Relaxed point defects in CSc3N4ZrHf (R3m)

Each is one defect in a periodic cell, named by the atoms that it adds and removes. Nearby atoms may have rearranged, and its site needn't be the most stable one. Unless it was free, the lattice is the bulk crystal's, which may come from another functional.

Cu in place of one Sc atom (C9CuHf9N36Sc26Zr9), relaxed in r2SCAN:
90
Lattice="4.8259 8.3587 0 -9.6518 0 0 0 -1.8575 13.1166" pbc="T T T"
C 0 0 0.006
C -4.826 2.786 0.001
Hf -8.066 0.917 1.34
Hf -4.826 0.925 1.301
Hf -1.586 0.917 1.34
Hf -6.438 3.718 1.3
Hf -3.213 3.718 1.3
Hf 0 3.717 1.295
Hf -4.826 6.528 1.339
Hf -1.607 6.501 1.296
Hf 1.607 6.501 1.296
N 0 1.936 2.54
N -3.149 7.39 2.541
N 3.149 7.39 2.541
N -6.445 1.851 2.629
N -3.207 1.851 2.629
N -1.606 4.645 2.616
N 1.606 4.645 2.616
N -4.826 4.656 2.628
N 0 7.427 2.616
Sc 0 5.573 3.937
Sc -6.472 0 3.954
Sc -3.18 0 3.954
Sc -4.826 2.786 3.961
Sc -1.59 2.753 3.953
Sc 1.59 2.753 3.953
Sc -3.236 5.605 3.953
Sc 3.236 5.605 3.953
Cu 0 -0.002 4.45
N -4.826 0.927 5.211
N -6.436 3.715 5.21
N -3.216 3.715 5.21
N 0 3.706 5.208
N -1.616 6.506 5.209
N 1.616 6.506 5.209
N -7.974 0.969 5.272
N -1.678 0.969 5.272
N -4.826 6.422 5.273
Sc 0 1.843 6.498
Sc -6.438 1.856 6.514
Sc -3.213 1.856 6.514
Sc -4.826 4.648 6.513
Sc -1.613 4.641 6.511
Sc 1.613 4.641 6.511
Sc -3.23 7.437 6.499
Sc 0 7.435 6.512
Sc 3.23 7.437 6.499
N -6.426 -0.004 7.821
N -3.226 -0.004 7.821
N 0 0 7.81
N -4.826 2.786 7.829
N -1.609 2.796 7.818
N 1.609 2.796 7.818
N -3.209 5.568 7.819
N 0 5.573 7.797
N 3.209 5.568 7.819
Sc -8.043 0.927 9.08
Sc -4.826 0.928 9.08
Sc -1.609 0.927 9.08
Sc -6.433 3.717 9.079
Sc -3.219 3.717 9.079
Sc 0 3.712 9.07
Sc -4.826 6.5 9.086
Sc -1.614 6.504 9.075
Sc 1.614 6.504 9.075
N -8.045 -0.928 10.393
N -4.826 -0.931 10.4
N -1.607 -0.928 10.393
N -6.437 1.857 10.399
N -3.215 1.857 10.399
N 0 1.857 10.391
N -4.826 4.648 10.398
N -1.607 4.646 10.398
N 1.607 4.646 10.398
Zr -1.612 2.784 11.736
Zr 1.612 2.784 11.736
Zr 0 5.576 11.734
Zr -6.437 -0.002 11.756
Zr -3.215 -0.002 11.756
Zr 0 -0.002 11.751
Zr -4.826 2.788 11.757
Zr -3.218 5.573 11.753
Zr 3.218 5.573 11.753
C -6.434 -1.854 13.105
C -3.218 -1.854 13.105
C -8.039 0.928 13.105
C -1.613 0.928 13.105
C -6.432 3.712 13.105
C -3.22 3.712 13.105
C 0 3.715 13.083

Cu in place of one Hf atom (C9CuHf8N36Sc27Zr9), relaxed in r2SCAN:
90
Lattice="4.8259 8.3587 0 -9.6518 0 0 0 -1.8575 13.1166" pbc="T T T"
C -6.436 0 0.013
C -3.21 0 0.013
C 0.003 0.012 0.01
C -4.823 2.792 0.012
C -3.206 5.569 0.01
C 3.211 5.569 0.01
Cu 0.004 3.716 0.705
Hf -4.823 0.931 1.304
Hf -8.07 0.962 1.329
Hf -1.576 0.963 1.33
Hf -6.474 3.727 1.329
Hf -3.172 3.727 1.33
Hf -4.824 6.502 1.324
Hf -1.594 6.461 1.33
Hf 1.599 6.461 1.33
N -6.445 1.867 2.627
N -3.202 1.866 2.627
N -4.823 4.646 2.631
N -3.215 7.431 2.63
N 0.003 7.416 2.627
N 3.22 7.43 2.63
N 0.002 1.732 2.712
N -1.717 4.708 2.712
N 1.721 4.708 2.712
Sc -1.573 2.807 3.912
Sc 1.579 2.807 3.912
Sc 0.004 5.537 3.913
Sc -6.437 -0.002 3.963
Sc -3.209 -0.002 3.962
Sc 0.003 -0.003 3.975
Sc -4.823 2.794 3.961
Sc -3.218 5.576 3.974
Sc 3.224 5.576 3.974
N -8.032 0.926 5.238
N -4.823 0.93 5.217
N -1.615 0.927 5.238
N -6.424 3.711 5.239
N -3.222 3.711 5.239
N 0.003 3.717 5.206
N -1.605 6.512 5.238
N 1.61 6.512 5.238
N -4.823 6.502 5.265
Sc -8.039 -0.925 6.531
Sc -1.608 -0.925 6.53
Sc -6.439 1.864 6.513
Sc -3.207 1.864 6.513
Sc 0.003 1.858 6.519
Sc -4.823 4.642 6.53
Sc -1.607 4.645 6.517
Sc 1.612 4.645 6.517
Sc 0.003 7.424 6.513
N -6.43 0.002 7.827
N -3.216 0.002 7.827
N 0.003 0.006 7.825
N -4.823 2.785 7.827
N -1.603 2.789 7.815
N 1.608 2.789 7.815
N -3.21 5.573 7.827
N 0.003 5.572 7.817
N 3.216 5.573 7.827
Sc -8.04 0.931 9.09
Sc -4.823 0.934 9.08
Sc -1.606 0.931 9.09
Sc -6.431 3.717 9.094
Sc -3.215 3.717 9.093
Sc 0.003 3.717 9.086
Sc -4.823 6.501 9.097
Sc -1.609 6.501 9.086
Sc 1.614 6.501 9.086
N -8.04 -0.932 10.405
N -4.823 -0.928 10.412
N -1.606 -0.932 10.405
N -6.429 1.862 10.406
N -3.217 1.862 10.406
N 0.003 1.86 10.405
N -4.823 4.646 10.408
N -1.61 4.647 10.405
N 1.615 4.647 10.405
Zr -6.438 0.005 11.762
Zr -3.208 0.006 11.763
Zr 0.003 0.002 11.761
Zr -4.823 2.788 11.767
Zr -1.605 2.787 11.761
Zr 1.611 2.788 11.76
Zr -3.215 5.573 11.767
Zr 0.003 5.566 11.762
Zr 3.221 5.574 11.767
C -7.99 0.901 13.071
C -1.657 0.901 13.07
C 0.003 3.774 13.071

Cu in place of one Zr atom (C9CuHf9N36Sc27Zr8), relaxed in r2SCAN:
90
Lattice="4.8259 8.3587 0 -9.6518 0 0 0 -1.8575 13.1166" pbc="T T T"
C -8.001 2.81 0.036
C -1.651 2.81 0.036
C -4.826 8.311 0.036
Hf -8.044 0.929 1.3
Hf -4.826 0.929 1.292
Hf -1.608 0.929 1.3
Hf -6.441 3.711 1.297
Hf -3.211 3.711 1.297
Hf 0 3.715 1.3
Hf -4.826 6.509 1.297
Hf -1.609 6.501 1.291
Hf 1.609 6.501 1.291
N -6.43 1.853 2.624
N -3.221 1.853 2.624
N 0 1.856 2.626
N -4.826 4.645 2.616
N -1.609 4.65 2.624
N 1.609 4.65 2.624
N -3.212 7.427 2.624
N 0 7.429 2.618
N 3.212 7.427 2.624
Sc 0 5.574 3.95
Sc -6.434 0 3.953
Sc -3.218 0 3.953
Sc 0 0 3.961
Sc -4.826 2.782 3.965
Sc -1.609 2.785 3.958
Sc 1.609 2.785 3.958
Sc -3.214 5.574 3.959
Sc 3.214 5.574 3.959
N -8.046 0.927 5.214
N -4.826 0.931 5.204
N -1.606 0.927 5.214
N -6.433 3.714 5.204
N -3.219 3.714 5.204
N 0 3.711 5.205
N -4.826 6.504 5.212
N -1.612 6.503 5.204
N 1.612 6.503 5.204
Sc -6.441 1.854 6.535
Sc -3.211 1.854 6.535
Sc 0 1.859 6.529
Sc -1.611 4.642 6.518
Sc 1.611 4.642 6.518
Sc -4.826 4.65 6.534
Sc -3.216 7.43 6.53
Sc 0 7.434 6.518
Sc 3.216 7.43 6.53
N -6.427 0.004 7.792
N -3.224 0.004 7.792
N 0 0 7.821
N -4.826 2.787 7.812
N -1.617 2.79 7.792
N 1.617 2.79 7.792
N -3.218 5.564 7.792
N 0 5.573 7.77
N 3.218 5.564 7.792
Sc -8.075 0.911 9.129
Sc -4.826 0.923 9.088
Sc -1.577 0.911 9.129
Sc -6.439 3.718 9.087
Sc -3.213 3.718 9.087
Sc 0 3.719 9.073
Sc -4.826 6.537 9.128
Sc -1.605 6.5 9.073
Sc 1.605 6.5 9.073
N -7.942 -0.987 10.318
N -1.709 -0.987 10.318
N 0 1.974 10.318
N -4.826 -0.927 10.399
N -6.449 1.849 10.401
N -3.203 1.849 10.401
N -1.61 4.643 10.4
N 1.61 4.643 10.4
N -4.826 4.661 10.401
Zr -6.482 -0.009 11.731
Zr -3.169 -0.009 11.731
Zr -1.577 2.749 11.731
Zr 1.577 2.749 11.731
Zr -3.233 5.619 11.73
Zr 0 5.573 11.734
Zr 3.233 5.619 11.73
Zr -4.826 2.786 11.757
Cu 0 0.001 12.367
C -6.444 -1.852 13.104
C -3.208 -1.852 13.104
C -4.826 0.925 13.1
C -3.213 3.717 13.099
C 0 3.704 13.105
C 3.213 3.717 13.099

Cu in place of one C atom (C8CuHf9N36Sc27Zr9), relaxed in r2SCAN:
90
Lattice="4.8259 8.3587 0 -9.6518 0 0 0 -1.8575 13.1166" pbc="T T T"
C -6.439 0.001 0.005
C -3.213 0.001 0.005
C -8.045 2.782 0.004
C -1.607 2.782 0.004
C -6.431 5.576 0.005
C -3.221 5.576 0.005
C 0 5.573 0.006
Hf -4.826 0.922 1.292
Hf -6.441 3.719 1.292
Hf -3.211 3.719 1.292
Hf 0 3.71 1.309
Hf -1.613 6.504 1.307
Hf 1.613 6.504 1.307
Hf -7.942 0.988 1.41
Hf -1.71 0.988 1.41
Hf -4.826 6.384 1.411
N -1.604 4.646 2.635
N 1.604 4.646 2.635
N 0 7.425 2.634
N -6.429 1.861 2.651
N -3.223 1.861 2.651
N 0 1.88 2.666
N -4.826 4.637 2.65
N -3.198 7.418 2.666
N 3.198 7.418 2.666
Sc -6.427 -0.013 3.979
Sc -3.225 -0.013 3.979
Sc 0 0.001 3.959
Sc -4.826 2.786 3.962
Sc -1.6 2.8 3.979
Sc 1.6 2.8 3.979
Sc -3.2 5.572 3.978
Sc 0 5.572 3.956
Sc 3.2 5.572 3.978
N -8.043 0.928 5.223
N -4.826 0.925 5.224
N -1.609 0.928 5.223
N -6.436 3.717 5.227
N -3.216 3.717 5.227
N 0 3.72 5.228
N -4.826 6.501 5.227
N -1.605 6.499 5.226
N 1.605 6.499 5.226
Sc -6.434 1.857 6.519
Sc -3.218 1.857 6.519
Sc 0 1.854 6.529
Sc -4.826 4.646 6.519
Sc -1.608 4.644 6.53
Sc 1.608 4.644 6.53
Sc -3.223 7.43 6.525
Sc 0 7.43 6.525
Sc 3.223 7.43 6.525
N -6.43 0.002 7.802
N -3.221 0.002 7.802
N 0 0 7.8
N -4.826 2.781 7.801
N -1.611 2.784 7.8
N 1.611 2.784 7.8
N -3.217 5.573 7.804
N 0 5.577 7.802
N 3.217 5.573 7.804
Sc -8.026 0.929 9.07
Sc -4.826 0.929 9.092
Sc -1.625 0.929 9.07
Sc -6.427 3.702 9.069
Sc -3.225 3.702 9.069
Sc 0 3.715 9.083
Sc -4.826 6.499 9.086
Sc -1.602 6.514 9.07
Sc 1.602 6.514 9.07
N -8.024 -0.916 10.358
N -4.826 -0.923 10.396
N -1.627 -0.916 10.358
N -6.429 1.855 10.394
N -3.223 1.855 10.394
N 0 1.865 10.371
N -4.826 4.622 10.358
N -1.602 4.64 10.37
N 1.602 4.64 10.37
Zr 0 0.114 11.645
Zr -3.119 5.515 11.647
Zr 3.119 5.515 11.647
Zr -6.44 -0.003 11.754
Zr -3.212 -0.003 11.754
Zr -4.826 2.792 11.752
Zr -1.614 2.783 11.765
Zr 1.614 2.783 11.765
Zr 0 5.578 11.766
C -4.826 0.929 13.11
Cu -4.826 6.501 13.088

Cu in place of one N atom (C9CuHf9N35Sc27Zr9), relaxed in r2SCAN:
90
Lattice="4.8259 8.3587 0 -9.6518 0 0 0 -1.8575 13.1166" pbc="T T T"
C -6.431 0.002 0.006
C -3.221 0.002 0.006
C -8.039 2.784 0.024
C -4.826 2.782 0.006
C -1.612 2.784 0.024
C -6.427 5.577 0.027
C -3.225 5.577 0.027
C 0 5.578 0.023
C -4.826 8.35 0.027
Hf -8.032 0.927 1.323
Hf -4.826 0.928 1.304
Hf -1.62 0.927 1.323
Hf -6.429 3.706 1.324
Hf -3.223 3.706 1.324
Hf 0 3.715 1.306
Hf -4.826 6.503 1.321
Hf -1.604 6.512 1.324
Hf 1.604 6.512 1.324
N -6.432 1.856 2.636
N -3.22 1.856 2.636
N 0 1.857 2.642
N -4.826 4.64 2.649
N -1.609 4.644 2.639
N 1.609 4.644 2.639
N -3.215 7.432 2.648
N 0 7.433 2.637
N 3.215 7.432 2.648
Sc -4.826 2.789 3.949
Sc -6.438 0.001 3.955
Sc -3.214 0.001 3.955
Sc 0 0.005 3.959
Sc -1.601 2.785 3.96
Sc 1.601 2.785 3.96
Sc -3.22 5.571 3.95
Sc 0 5.567 3.957
Sc 3.22 5.571 3.95
N -8.041 0.929 5.217
N -4.826 0.933 5.216
N -1.611 0.929 5.217
N -6.436 3.714 5.217
N -3.216 3.714 5.217
N 0 3.717 5.215
N -4.826 6.501 5.217
N -1.611 6.498 5.217
N 1.611 6.498 5.217
Sc -6.421 1.872 6.495
Sc -3.231 1.872 6.495
Sc 0 1.857 6.543
Sc -4.826 4.644 6.533
Sc -1.629 4.648 6.496
Sc 1.629 4.648 6.496
Sc -3.223 7.41 6.496
Sc 0 7.429 6.506
Sc 3.223 7.41 6.496
N -6.417 -0.01 7.791
N -3.235 -0.01 7.791
N 0 -0.009 7.796
N -4.826 2.789 7.802
N -1.615 2.791 7.796
N 1.615 2.791 7.796
N -3.221 5.571 7.802
N 0 5.594 7.792
N 3.221 5.571 7.802
Sc -7.899 0.846 8.983
Sc -1.752 0.846 8.983
Sc 0 3.881 8.983
Sc -4.826 0.939 9.103
Sc -6.441 3.711 9.09
Sc -3.211 3.711 9.09
Sc -4.826 6.509 9.088
Sc -1.617 6.496 9.103
Sc 1.617 6.496 9.103
Cu 0 1.858 10.324
N -8.032 -0.944 10.391
N -4.826 -0.929 10.405
N -1.62 -0.944 10.391
N -6.414 1.856 10.391
N -3.238 1.856 10.391
N -4.826 4.644 10.401
N -1.617 4.661 10.39
N 1.617 4.661 10.39
Zr 0 -0.12 11.844
Zr -6.439 0.002 11.756
Zr -3.213 0.002 11.756
Zr -4.826 2.783 11.752
Zr -1.713 2.847 11.844
Zr 1.713 2.847 11.844
Zr -3.214 5.575 11.753
Zr 0 5.568 11.758
Zr 3.214 5.575 11.753
